Relaxed point defects in Al2MgGeN4 (Pmn21)

Each is one defect in a periodic cell, named by the atoms that it adds and removes. Nearby atoms may have rearranged, and its site needn't be the most stable one. Unless it was free, the lattice is the bulk crystal's, which may come from another functional.

Al in place of one Mg atom (Al41Ge20Mg19N80, charge +1), relaxed in r2SCAN:
160
Lattice="-12.7805 0 0 -6.3902 -5.4445 10.1553 -6.3902 10.889 5.0776" pbc="T T T"
N -14.27 1.869 1.894
N -11.29 1.869 1.895
N -7.879 1.865 1.88
N -4.901 1.865 1.88
N -12.78 -0.868 2.065
N -6.39 -0.864 2.069
Mg -9.581 0.901 2.491
Mg -3.198 0.901 2.491
Ge -12.78 0.95 2.543
Ge -6.39 0.961 2.545
Al -14.357 3.63 2.521
Al -11.204 3.63 2.522
Al -7.99 3.621 2.532
Al -4.79 3.621 2.532
N -14.489 -1.862 4.416
N -11.072 -1.862 4.416
N -8.096 -1.856 4.42
N -4.684 -1.857 4.42
N -12.781 1.064 4.423
N -6.391 1.087 4.426
N -8.14 3.582 4.418
N -4.641 3.581 4.418
N -6.391 6.509 4.422
N -17.457 9.021 4.421
N -14.471 9.008 4.415
N -11.09 9.007 4.416
N -8.103 9.021 4.42
N -14.368 3.652 4.461
N -11.193 3.651 4.461
N -12.781 6.377 4.458
N -15.963 0.886 4.602
N -9.599 0.886 4.602
N -15.973 6.317 4.601
N -9.589 6.317 4.602
Mg -12.781 -0.916 5.038
Mg -6.39 -0.896 5.041
Mg -6.39 4.528 5.026
Al -12.781 4.55 5.05
Mg -12.78 9.993 5.038
Mg -6.39 9.98 5.033
Ge -15.971 -0.95 5.082
Ge -9.59 -0.95 5.082
Al -14.368 1.816 5.079
Al -11.194 1.816 5.079
Al -8.003 1.822 5.077
Al -4.779 1.822 5.077
Ge -15.962 4.51 5.091
Ge -9.6 4.51 5.091
Al -17.573 7.266 5.078
Al -14.392 7.258 5.078
Al -11.169 7.258 5.078
Al -7.989 7.266 5.078
Ge -15.967 9.924 5.083
Ge -9.593 9.923 5.082
N -14.27 -3.579 6.959
N -11.291 -3.579 6.96
N -7.874 -3.583 6.953
N -4.906 -3.583 6.953
N -15.975 -1.064 6.96
N -9.587 -1.064 6.96
N -17.68 1.866 6.958
N -14.266 1.865 6.956
N -11.295 1.864 6.956
N -7.88 1.866 6.958
N -15.97 4.38 6.96
N -9.591 4.381 6.96
N -12.78 4.582 6.998
N -17.682 7.307 6.958
N -14.268 7.31 6.953
N -11.292 7.31 6.953
N -7.878 7.307 6.958
N -15.972 9.817 6.96
N -9.588 9.817 6.96
N -12.781 -0.869 7.147
N -19.171 4.572 7.139
N -6.39 -0.866 7.151
Al -17.576 -1.823 7.609
Al -14.375 -1.821 7.617
Al -11.187 -1.822 7.617
Al -7.984 -1.823 7.609
Mg -15.977 0.905 7.581
Ge -12.78 0.949 7.625
Mg -9.583 0.905 7.581
Ge -6.39 0.959 7.621
Al -17.58 3.623 7.614
Al -14.379 3.616 7.602
Al -11.182 3.616 7.602
Al -7.981 3.623 7.614
Ge -19.17 6.399 7.619
Mg -15.979 6.359 7.585
Ge -12.78 6.413 7.606
Mg -9.581 6.359 7.585
Al -17.577 9.068 7.611
Al -14.371 9.075 7.615
Al -11.189 9.075 7.615
Al -7.983 9.068 7.611
N -12.781 -4.373 9.498
N -6.391 -4.374 9.509
N -17.46 -1.869 9.495
N -14.49 -1.861 9.503
N -11.072 -1.862 9.503
N -8.102 -1.868 9.495
N -19.171 1.074 9.502
N -12.781 1.066 9.499
N -17.458 3.582 9.497
N -14.469 3.592 9.479
N -11.092 3.592 9.479
N -8.104 3.582 9.497
N -19.171 6.515 9.497
N -12.78 6.494 9.477
N -15.973 -4.585 9.685
N -9.588 -4.585 9.685
N -15.975 0.872 9.692
N -9.587 0.872 9.692
N -15.975 6.315 9.684
N -9.587 6.315 9.684
Mg -19.171 -0.91 10.083
Mg -12.781 -0.909 10.121
Al -14.38 1.826 10.149
Al -11.182 1.826 10.149
Mg -19.171 4.542 10.111
Al -14.384 7.268 10.148
Al -11.177 7.268 10.148
Al -17.564 -3.627 10.157
Al -14.384 -3.624 10.151
Al -11.178 -3.625 10.151
Al -7.997 -3.626 10.157
Ge -15.979 -0.955 10.163
Ge -9.583 -0.955 10.162
Al -20.774 1.823 10.154
Al -17.568 1.823 10.155
Ge -15.969 4.493 10.155
Mg -12.781 4.54 10.153
Ge -9.592 4.493 10.155
Al -20.773 7.268 10.154
Al -17.569 7.269 10.154
N -20.652 1.856 12.048
N -17.69 1.857 12.049
N -14.265 1.867 12.032
N -11.296 1.867 12.032
N -22.365 4.369 12.034
N -15.976 4.37 12.034
N -15.987 -1.068 12.05
N -9.574 -1.068 12.05
N -19.171 -0.872 12.192
N -12.78 -0.875 12.236
N -19.171 4.578 12.219
N -12.78 4.575 12.24
Mg -22.372 0.911 12.646
Mg -15.969 0.911 12.646
Ge -19.171 0.935 12.681
Ge -12.78 0.956 12.698
Al -20.757 3.625 12.686
Al -17.583 3.625 12.686
Al -14.374 3.623 12.696
Al -11.186 3.623 12.696
Mg -22.367 6.35 12.651
Mg -15.974 6.35 12.651
Ge -19.171 6.403 12.697
Ge -12.78 6.402 12.707

Ge in place of one Al atom (Al39Ge21Mg20N80, charge +1), relaxed in r2SCAN:
160
Lattice="-12.7805 0 0 -6.3902 -5.4445 10.1553 -6.3902 10.889 5.0776" pbc="T T T"
N -14.26 1.867 1.876
N -11.285 1.865 1.876
N -7.883 1.865 1.878
N -4.905 1.864 1.879
N -12.78 -0.87 2.06
N -6.392 -0.868 2.069
Mg -9.564 0.9 2.53
Mg -3.2 0.91 2.5
Ge -6.389 0.955 2.545
Al -14.371 3.63 2.539
Al -7.978 3.625 2.542
Al -4.798 3.625 2.535
Al -11.189 3.653 2.549
Ge -12.802 0.938 2.551
N -14.486 -1.858 4.42
N -11.075 -1.861 4.421
N -8.1 -1.861 4.422
N -4.684 -1.859 4.424
N -12.774 1.073 4.414
N -6.391 1.073 4.421
N -14.485 3.585 4.417
N -11.074 3.578 4.417
N -8.1 3.582 4.42
N -4.681 3.584 4.417
N -12.783 6.517 4.423
N -6.393 6.513 4.421
N -17.47 9.026 4.417
N -14.492 9.038 4.419
N -11.074 9.027 4.421
N -8.102 9.023 4.417
N -15.973 0.872 4.606
N -9.587 0.871 4.614
N -15.977 6.317 4.605
N -9.59 6.313 4.608
Mg -12.779 -0.907 5.044
Mg -6.393 -0.901 5.033
Mg -12.782 4.542 5.044
Mg -6.39 4.538 5.038
Mg -6.4 9.95 5.039
Mg -12.778 9.982 5.039
Ge -15.975 -0.951 5.08
Ge -9.587 -0.956 5.087
Al -14.384 1.828 5.075
Al -11.175 1.824 5.086
Al -7.991 1.826 5.08
Al -4.787 1.827 5.074
Ge -15.975 4.492 5.082
Ge -9.584 4.492 5.086
Al -17.571 7.258 5.075
Al -14.386 7.267 5.075
Al -11.18 7.267 5.079
Al -7.997 7.261 5.075
Ge -15.985 9.907 5.089
Ge -9.587 9.931 5.083
N -14.265 -3.576 6.957
N -11.293 -3.58 6.959
N -7.876 -3.582 6.964
N -4.898 -3.581 6.958
N -15.977 -1.066 6.964
N -9.584 -1.069 6.964
N -17.683 1.866 6.957
N -14.265 1.864 6.956
N -11.293 1.864 6.962
N -7.878 1.863 6.96
N -15.976 4.377 6.96
N -9.587 4.374 6.962
N -17.683 7.312 6.957
N -14.271 7.313 6.958
N -11.293 7.31 6.963
N -7.879 7.309 6.958
N -15.979 9.831 6.961
N -9.586 9.824 6.962
N -12.779 -0.867 7.148
N -6.389 -0.868 7.148
N -19.171 4.577 7.145
N -12.78 4.577 7.149
Al -17.582 -1.816 7.579
Al -14.37 -1.817 7.607
Al -11.187 -1.821 7.614
Al -7.983 -1.818 7.613
Mg -15.975 0.915 7.567
Mg -9.585 0.909 7.578
Ge -12.781 0.957 7.624
Ge -6.387 0.961 7.62
Al -17.579 3.626 7.612
Al -14.374 3.625 7.612
Al -11.189 3.624 7.616
Al -7.982 3.624 7.614
Mg -9.585 6.35 7.577
Ge -19.171 6.4 7.621
Mg -15.976 6.35 7.576
Ge -12.783 6.401 7.622
Al -17.579 9.063 7.619
Al -14.371 9.068 7.617
Al -11.189 9.069 7.615
Al -7.989 9.063 7.615
N -12.784 -4.376 9.499
N -6.379 -4.381 9.498
N -17.469 -1.871 9.495
N -14.493 -1.862 9.495
N -11.071 -1.864 9.496
N -8.093 -1.864 9.497
N -19.171 1.071 9.499
N -12.783 1.069 9.501
N -17.465 3.581 9.496
N -14.492 3.579 9.495
N -11.074 3.581 9.499
N -8.098 3.582 9.497
N -19.17 6.516 9.499
N -12.782 6.515 9.504
N -15.985 -4.568 9.667
N -9.58 -4.576 9.683
N -15.984 0.864 9.678
N -9.587 0.868 9.685
N -15.975 6.314 9.686
N -9.584 6.315 9.691
Mg -19.192 -0.883 10.117
Mg -12.774 -0.902 10.113
Mg -19.171 4.54 10.111
Mg -12.784 4.533 10.105
Al -20.77 7.268 10.149
Al -14.387 7.266 10.149
Al -11.176 7.267 10.141
Ge -17.566 -3.626 10.152
Al -14.361 -3.607 10.159
Al -11.177 -3.621 10.152
Al -8.014 -3.611 10.158
Ge -9.587 -0.953 10.162
Ge -15.954 -0.939 10.17
Al -20.776 1.824 10.153
Al -17.573 1.827 10.154
Al -14.384 1.823 10.151
Al -11.18 1.822 10.153
Ge -15.978 4.489 10.159
Ge -9.586 4.487 10.157
Al -17.568 7.265 10.153
N -15.977 -1.07 12.038
N -9.583 -1.071 12.038
N -20.659 1.865 12.037
N -17.682 1.865 12.036
N -14.272 1.863 12.033
N -11.294 1.862 12.037
N -22.367 4.374 12.039
N -15.978 4.377 12.038
N -19.166 -0.867 12.217
N -12.783 -0.87 12.22
N -19.171 4.577 12.222
N -12.782 4.575 12.224
Mg -22.356 6.347 12.606
Mg -15.98 6.349 12.649
Mg -22.366 0.906 12.652
Mg -15.976 0.915 12.66
Ge -19.17 0.963 12.701
Ge -12.783 0.956 12.697
Al -20.762 3.625 12.686
Al -17.578 3.625 12.692
Al -14.381 3.62 12.688
Al -11.186 3.618 12.684
Ge -19.17 6.399 12.695
Ge -12.777 6.394 12.66

Al in place of one Ge atom (Al41Ge19Mg20N80, charge -1), relaxed in r2SCAN:
160
Lattice="-12.7805 0 0 -6.3902 -5.4445 10.1553 -6.3902 10.889 5.0776" pbc="T T T"
N -14.272 1.867 1.883
N -11.289 1.867 1.884
N -7.881 1.859 1.885
N -4.9 1.859 1.885
N -12.78 -0.881 2.089
N -6.39 -0.872 2.07
Mg -9.616 0.911 2.497
Mg -3.165 0.911 2.496
Al -12.78 0.958 2.548
Ge -6.39 0.955 2.544
Al -14.373 3.593 2.529
Al -11.187 3.593 2.53
Al -7.986 3.621 2.536
Al -4.794 3.621 2.537
N -14.494 -1.872 4.423
N -11.068 -1.873 4.423
N -8.095 -1.867 4.419
N -4.686 -1.867 4.419
N -12.781 1.073 4.432
N -6.391 1.066 4.425
N -14.493 3.585 4.424
N -11.068 3.584 4.424
N -8.094 3.58 4.422
N -4.686 3.579 4.422
N -12.78 6.514 4.425
N -6.39 6.511 4.423
N -17.468 9.025 4.422
N -14.488 9.024 4.42
N -11.072 9.024 4.421
N -8.092 9.025 4.422
N -15.979 0.866 4.614
N -9.584 0.866 4.614
N -15.977 6.315 4.608
N -9.584 6.315 4.608
Mg -12.781 -0.881 4.998
Mg -6.391 -0.909 5.036
Mg -12.78 4.529 5.025
Mg -6.39 4.536 5.038
Mg -12.78 9.98 5.04
Ge -15.974 -0.957 5.08
Ge -9.588 -0.957 5.08
Al -14.358 1.81 5.062
Al -11.204 1.81 5.062
Al -7.998 1.817 5.074
Al -4.784 1.817 5.074
Ge -15.974 4.486 5.082
Ge -9.587 4.486 5.082
Al -17.569 7.267 5.081
Al -14.384 7.265 5.075
Al -11.176 7.265 5.075
Al -7.992 7.267 5.081
Ge -15.979 9.934 5.088
Ge -9.581 9.934 5.088
Mg -6.39 9.995 5.088
N -14.269 -3.585 6.961
N -11.291 -3.585 6.961
N -7.877 -3.581 6.955
N -4.903 -3.581 6.956
N -15.975 -1.072 6.962
N -9.586 -1.072 6.962
N -17.683 1.862 6.96
N -14.273 1.864 6.963
N -11.287 1.865 6.964
N -7.877 1.862 6.96
N -15.976 4.377 6.965
N -9.584 4.377 6.965
N -17.678 7.297 6.962
N -14.268 7.306 6.959
N -11.292 7.306 6.959
N -7.883 7.297 6.962
N -15.976 9.812 6.963
N -9.584 9.812 6.964
N -12.78 -0.873 7.141
N -6.39 -0.872 7.144
N -19.17 4.57 7.148
N -12.78 4.573 7.143
Al -17.576 -1.824 7.616
Al -14.37 -1.822 7.612
Al -11.19 -1.822 7.612
Al -7.984 -1.823 7.616
Mg -15.973 0.903 7.57
Mg -9.587 0.903 7.57
Ge -12.78 0.954 7.609
Ge -6.39 0.952 7.622
Al -17.577 3.622 7.614
Al -14.374 3.619 7.611
Al -11.187 3.618 7.611
Al -7.983 3.622 7.614
Ge -19.17 6.399 7.621
Mg -15.976 6.352 7.577
Ge -12.78 6.397 7.617
Mg -9.584 6.352 7.577
Al -17.605 9.076 7.61
Al -14.377 9.067 7.614
Al -11.184 9.067 7.614
Al -7.955 9.076 7.61
N -12.781 -4.378 9.504
N -6.391 -4.373 9.497
N -17.462 -1.863 9.494
N -14.488 -1.867 9.498
N -11.073 -1.867 9.498
N -8.1 -1.862 9.494
N -19.171 1.065 9.502
N -12.781 1.066 9.498
N -17.464 3.58 9.499
N -14.488 3.582 9.498
N -11.074 3.582 9.498
N -8.098 3.581 9.499
N -19.171 6.509 9.502
N -12.78 6.511 9.496
N -15.976 -4.579 9.681
N -9.585 -4.579 9.681
N -15.977 0.871 9.683
N -9.585 0.871 9.683
N -15.974 6.312 9.686
N -9.587 6.312 9.686
Mg -19.171 -0.918 10.125
Mg -12.781 -0.909 10.112
Al -14.383 1.82 10.149
Al -11.179 1.82 10.149
Mg -19.171 4.537 10.115
Mg -12.781 4.538 10.114
Al -17.573 -3.621 10.19
Al -14.389 -3.628 10.156
Al -11.173 -3.628 10.157
Al -7.988 -3.62 10.19
Ge -15.977 -0.956 10.164
Ge -9.585 -0.956 10.164
Al -20.774 1.819 10.154
Al -17.568 1.819 10.154
Ge -15.975 4.489 10.162
Ge -9.587 4.489 10.163
Al -20.773 7.267 10.154
Al -17.569 7.267 10.154
Al -14.382 7.265 10.154
Al -11.18 7.265 10.154
N -15.971 -1.056 12.042
N -9.59 -1.056 12.042
N -20.658 1.866 12.037
N -17.683 1.866 12.037
N -14.266 1.866 12.034
N -11.294 1.866 12.035
N -22.367 4.376 12.042
N -15.973 4.376 12.041
N -19.171 -0.866 12.228
N -12.78 -0.871 12.223
N -19.17 4.574 12.225
N -12.78 4.576 12.216
Mg -22.365 0.908 12.656
Ge -19.17 0.949 12.699
Mg -15.975 0.908 12.655
Ge -12.78 0.953 12.699
Al -20.763 3.623 12.694
Al -17.577 3.623 12.694
Al -14.367 3.626 12.696
Al -11.193 3.626 12.696
Mg -22.37 6.353 12.66
Ge -19.17 6.399 12.703
Mg -15.971 6.353 12.66
Ge -12.78 6.401 12.707
